Relaxed surfaces of NaCuTe (P63/mmc)

Miller indices refer to the conventional cell with roughly a = 4.4 Å, c = 8.6 Å. A slab's termination, or an adsorbate's site, needn't be the most stable one. Unless it was free, the lattice is the bulk crystal's, which may come from another functional.

A (11-24) slab with CO added as an adsorbate (1 C, 10 Cu, 10 Na, 1 O and 10 Te atoms), relaxed in r2SCAN with the first 18 atoms held:
32
Lattice="7.5969 0 0 0 12.2835 0 0 0 20.9605" pbc="T T F"
Te 1.312 6.084 5.871
Te 6.285 12.226 5.871
Na 7.481 2.826 6.252
Na 0.116 8.967 6.252
Cu 6.639 5.634 6.52
Cu 0.958 11.776 6.52
Te 4.871 4.413 7.647
Cu 2.301 4.536 7.589
Te 2.726 10.555 7.647
Cu 5.296 10.677 7.589
Na 3.904 1.297 7.719
Na 3.693 7.439 7.719
Te 1.191 2.948 9.23
Cu 6.235 2.948 9.23
Na 0 6.019 9.23
Cu 1.362 9.09 9.23
Te 6.406 9.09 9.23
Na 0 12.161 9.23
Na 3.969 4.587 10.716
Na 3.707 10.699 10.724
Te 4.861 1.473 10.812
Cu 5.218 7.509 10.808
Te 2.663 7.558 10.798
Cu 2.288 1.335 10.864
Cu 6.606 0.194 11.918
Na 7.426 2.987 12.209
Cu 1.356 5.89 12.208
Na 0.154 9.025 12.178
Te 6.443 5.991 12.398
Te 1.289 12.013 12.53
C 2.248 4.836 13.383
O 2.714 4.311 14.282

A (11-24) slab (10 Cu, 10 Na and 10 Te atoms), relaxed in r2SCAN with the first 18 atoms held:
30
Lattice="7.5969 0 0 0 12.2835 0 0 0 20.9605" pbc="T T F"
Te 1.312 6.084 5.871
Te 6.285 12.226 5.871
Na 7.481 2.826 6.252
Na 0.116 8.967 6.252
Cu 6.639 5.634 6.52
Cu 0.958 11.776 6.52
Te 4.871 4.413 7.647
Cu 2.301 4.536 7.589
Te 2.726 10.555 7.647
Cu 5.296 10.677 7.589
Na 3.904 1.297 7.719
Na 3.693 7.439 7.719
Te 1.191 2.948 9.23
Cu 6.235 2.948 9.23
Na 0 6.019 9.23
Cu 1.362 9.09 9.23
Te 6.406 9.09 9.23
Na 0 12.161 9.23
Na 3.903 4.598 10.739
Na 3.694 10.74 10.74
Te 4.873 1.479 10.811
Te 2.729 7.627 10.812
Cu 2.303 1.363 10.871
Cu 5.297 7.5 10.867
Cu 6.633 0.253 11.945
Cu 0.962 6.408 11.937
Na 7.479 3.062 12.208
Na 0.109 9.216 12.206
Te 6.289 5.953 12.584
Te 1.311 12.103 12.591
